Relaxed structures: Fm-3m PbF2(110) on P21/c Ca3WO6(10-1)

2 cells of PbF2(110) on 1 of Ca3WO6(10-1), with [001] along [010]; the film is strained by −1.4% and −4.4% in the plane and +3.3% along its normal. The learned potential PET-MAD placed the film on the substrate, for up to three pairs of terminations. DFT then relaxed up to 6 Å on each side of the interface, with the rest of the substrate held and the rest of the film rigid, and the same atoms of each slab alone.

The interface (21 Ca, 36 F, 42 O, 18 Pb and 7 W atoms), relaxed in r2SCAN+rVV10:
124
Lattice="5.8114 0 0 0 7.9672 0 0 0 51.2" pbc="T T F"
O 4.679 3.481 6.683
O 1.676 3.552 7.29
O 0.28 5.779 7.652
W 0.022 3.929 7.952
Ca 3.292 2.327 8.222
Ca 5.709 7.863 8.293
Ca 2.484 5.66 8.479
O 5.578 2.057 8.682
O 3.703 7.559 9.135
O 4.195 4.346 9.169
O 1.029 4.245 9.778
O 1.217 7.358 10.016
O 2.586 1.754 10.313
Ca 5.485 5.728 10.796
Ca 0.319 2.082 10.886
W 2.876 7.927 10.889
Ca 2.878 3.923 11.001
O 3.211 6.125 11.472
O 4.505 0.484 11.733
O 4.776 3.496 12.131
O 1.89 0.329 12.475
O 1.604 3.344 12.746
O 0.311 5.707 13.025
Ca 3.253 1.875 13.572
W 0 3.916 13.664
Ca 0 7.899 13.664
Ca 2.558 5.956 13.756
O 5.5 2.125 14.303
O 4.208 4.488 14.581
O 3.922 7.502 14.852
O 1.016 4.33 15.234
O 1.302 7.344 15.505
O 2.595 1.74 15.784
Ca 5.464 5.876 16.331
Ca 2.906 3.933 16.423
W 2.906 7.916 16.423
Ca 0.348 1.99 16.515
O 3.217 6.125 17.062
O 4.51 0.521 17.34
O 4.796 3.536 17.611
O 1.89 0.363 17.993
O 1.604 3.378 18.264
O 0.311 5.741 18.543
Ca 3.253 1.909 19.09
W 0 3.95 19.182
Ca 0 7.933 19.182
Ca 2.558 5.99 19.274
O 5.5 2.159 19.821
O 4.208 4.522 20.099
O 3.922 7.536 20.37
O 1.022 4.359 20.751
O 1.312 7.382 21.031
O 2.595 1.783 21.287
Ca 5.444 5.921 21.772
W 2.916 0 21.957
Ca 0.37 2.044 21.995
Ca 2.912 3.978 21.964
O 3.233 6.187 22.633
O 4.539 0.585 22.792
O 4.825 3.557 23.107
O 1.918 0.451 23.527
O 1.617 3.368 23.779
O 0.365 5.762 23.941
Ca 5.794 7.939 24.544
W 0.029 4.019 24.642
Ca 3.166 2.007 24.793
Ca 2.54 6.03 24.911
O 5.515 2.172 25.355
O 4.242 4.569 25.529
F 3.885 7.725 25.673
O 1.063 4.529 26.187
F 1.129 7.325 26.377
F 3.009 2.062 27.07
Pb 5.345 5.62 27.404
Pb 5.23 1.436 27.503
F 5.401 3.513 28.4
Pb 2.39 3.505 29.11
F 1.051 5.797 29.312
F 1.125 1.412 29.422
Pb 2.701 7.53 29.553
F 3.847 1.761 29.84
F 3.824 5.377 29.856
F 1.43 3.546 31.339
F 1.487 7.52 31.48
F 4.145 7.539 31.538
Pb 5.597 1.605 31.602
Pb 5.576 5.494 31.562
F 4.307 3.549 31.887
F 1.194 1.541 33.745
F 4.202 1.541 33.745
Pb 2.699 3.532 33.746
F 1.194 5.524 33.745
F 4.202 5.525 33.745
Pb 2.699 7.516 33.746
Pb 5.604 1.54 35.899
F 1.296 3.533 35.898
F 4.1 3.533 35.898
Pb 5.604 5.524 35.899
F 1.296 7.516 35.898
F 4.1 7.516 35.898
F 1.194 1.541 38.05
F 4.202 1.541 38.051
Pb 2.699 3.532 38.052
F 1.194 5.524 38.05
F 4.202 5.525 38.051
Pb 2.699 7.516 38.052
Pb 5.603 1.552 40.184
F 1.284 3.542 40.187
F 4.116 3.546 40.191
Pb 5.603 5.536 40.184
F 1.284 7.526 40.187
F 4.116 7.529 40.191
F 1.134 1.538 42.462
F 4.263 1.542 42.462
Pb 2.698 3.531 42.465
F 1.134 5.522 42.462
F 4.263 5.525 42.462
Pb 2.698 7.514 42.465
Pb 5.605 1.534 44.444
F 1.228 3.535 44.383
F 4.175 3.533 44.379
Pb 5.605 5.517 44.444
F 1.228 7.518 44.383
F 4.175 7.516 44.379

The strained slab of Fm-3m PbF2(110) alone (36 F and 18 Pb atoms), relaxed in r2SCAN+rVV10:
54
Lattice="5.8114 0 0 0 7.9672 0 0 0 30.24" pbc="T T F"
Pb 5.586 1.51 6.604
Pb 5.587 5.495 6.604
F 1.205 3.504 6.671
F 4.159 3.506 6.672
F 1.207 7.489 6.673
F 4.156 7.487 6.673
F 1.115 1.512 8.565
F 4.245 1.51 8.566
Pb 2.681 3.505 8.572
F 1.114 5.497 8.565
F 4.248 5.496 8.566
Pb 2.681 7.486 8.575
Pb 5.586 1.514 10.846
F 1.268 3.505 10.842
F 4.094 3.505 10.843
Pb 5.587 5.497 10.846
F 1.267 7.491 10.843
F 4.095 7.489 10.844
F 1.177 1.513 12.965
F 4.184 1.513 12.965
Pb 2.681 3.505 12.966
F 1.177 5.497 12.965
F 4.184 5.497 12.965
Pb 2.681 7.488 12.966
Pb 5.587 1.513 15.119
F 1.279 3.505 15.118
F 4.082 3.505 15.117
Pb 5.587 5.496 15.119
F 1.279 7.489 15.118
F 4.082 7.489 15.117
F 1.177 1.513 17.27
F 4.184 1.513 17.27
Pb 2.681 3.505 17.271
F 1.177 5.497 17.27
F 4.184 5.497 17.27
Pb 2.681 7.488 17.271
Pb 5.585 1.524 19.403
F 1.266 3.515 19.407
F 4.099 3.518 19.41
Pb 5.585 5.508 19.403
F 1.266 7.498 19.407
F 4.099 7.502 19.41
F 1.116 1.51 21.681
F 4.245 1.514 21.681
Pb 2.68 3.503 21.684
F 1.116 5.494 21.681
F 4.245 5.497 21.681
Pb 2.68 7.487 21.684
F 1.21 3.507 23.603
F 4.158 3.505 23.599
F 1.21 7.491 23.603
F 4.158 7.489 23.599
Pb 5.587 1.506 23.664
Pb 5.587 5.489 23.664

The interface (21 Ca, 36 F, 42 O, 18 Pb and 7 W atoms), relaxed in r2SCAN+rVV10:
124
Lattice="5.8114 0 0 0 7.9672 0 0 0 51.2" pbc="T T F"
O 2.366 0.065 6.813
O 1.772 3.934 7.03
O 5.519 5.628 7.006
O 5.457 2.253 7.413
Ca 3.141 6.052 7.453
Ca 0.332 7.881 7.483
Ca 3.099 1.993 7.564
W 0.107 4.007 7.806
O 4.139 4.222 8.617
O 4.166 7.488 9.051
O 0.795 4.114 9.5
O 1.391 7.254 9.515
O 2.544 1.683 9.797
Ca 5.475 5.966 10.44
W 2.931 7.864 10.441
Ca 2.905 3.918 10.464
Ca 0.385 1.935 10.745
O 3.231 6.091 11.144
O 4.498 0.533 11.457
O 4.762 3.484 11.712
O 1.89 0.329 12.057
O 1.604 3.344 12.328
O 0.311 5.707 12.606
Ca 3.253 1.875 13.153
W 0 3.916 13.245
Ca 0 7.899 13.245
Ca 2.558 5.956 13.338
O 5.5 2.125 13.885
O 4.208 4.488 14.163
O 3.922 7.502 14.434
O 1.016 4.33 14.816
O 1.302 7.344 15.087
O 2.595 1.74 15.365
Ca 5.464 5.876 15.912
Ca 2.906 3.933 16.005
W 2.906 7.916 16.005
Ca 0.348 1.99 16.097
O 3.217 6.125 16.644
O 4.51 0.521 16.922
O 4.796 3.536 17.193
O 1.89 0.363 17.575
O 1.604 3.378 17.846
O 0.311 5.741 18.124
Ca 3.253 1.909 18.671
W 0 3.95 18.764
Ca 0 7.933 18.764
Ca 2.558 5.99 18.856
O 5.5 2.159 19.403
O 4.208 4.522 19.681
O 3.922 7.536 19.952
O 1.08 4.383 20.296
O 1.3 7.446 20.62
O 2.646 1.805 20.895
Ca 5.49 5.929 21.336
Ca 0.387 1.786 21.473
Ca 2.901 3.969 21.608
W 2.95 7.945 21.58
O 3.254 6.189 22.233
O 4.545 0.541 22.42
O 5.053 3.66 22.417
O 1.874 0.525 23.061
O 0.568 5.746 23.449
O 1.908 3.591 23.936
W 0.07 3.978 23.998
Ca 5.809 7.887 24.221
Ca 3.096 1.601 24.685
O 5.461 2.287 24.718
Ca 2.694 5.894 24.774
O 4.828 4.768 25.253
O 3.968 7.631 25.444
F 1.171 7.201 25.942
F 2.752 2.199 26.794
F 2.825 5.137 27.004
Pb 4.891 6.839 27.222
Pb 4.689 3.256 27.319
F 5.388 1.077 27.855
Pb 1.765 1.293 29.242
F 3.359 7.247 29.211
F 3.397 3.369 29.319
Pb 1.869 5.309 29.333
F 0.38 3.303 29.453
F 0.549 7.293 29.696
F 3.108 1.322 31.376
F 0.389 1.36 31.446
F 3.119 5.323 31.374
Pb 4.71 3.304 31.489
F 0.341 5.286 31.518
Pb 4.7 7.326 31.458
Pb 1.777 1.339 33.621
F 0.273 3.331 33.62
F 3.28 3.331 33.62
Pb 1.777 5.322 33.621
F 0.273 7.315 33.62
F 3.28 7.315 33.62
F 0.375 1.339 35.773
F 3.178 1.339 35.773
Pb 4.683 3.331 35.774
F 0.375 5.323 35.773
F 3.178 5.323 35.773
Pb 4.683 7.314 35.774
Pb 1.777 1.339 37.927
F 0.273 3.331 37.925
F 3.28 3.331 37.926
Pb 1.777 5.322 37.927
F 0.273 7.315 37.925
F 3.28 7.315 37.926
F 0.362 1.349 40.062
F 3.195 1.352 40.066
Pb 4.681 3.342 40.058
F 0.362 5.333 40.062
F 3.195 5.336 40.066
Pb 4.681 7.326 40.058
Pb 1.776 1.337 42.34
F 0.212 3.328 42.337
F 3.341 3.332 42.337
Pb 1.776 5.321 42.34
F 0.212 7.312 42.337
F 3.341 7.315 42.337
F 0.307 1.341 44.258
F 3.254 1.339 44.254
Pb 4.683 3.324 44.319
F 0.307 5.325 44.258
F 3.254 5.323 44.254
Pb 4.683 7.307 44.319
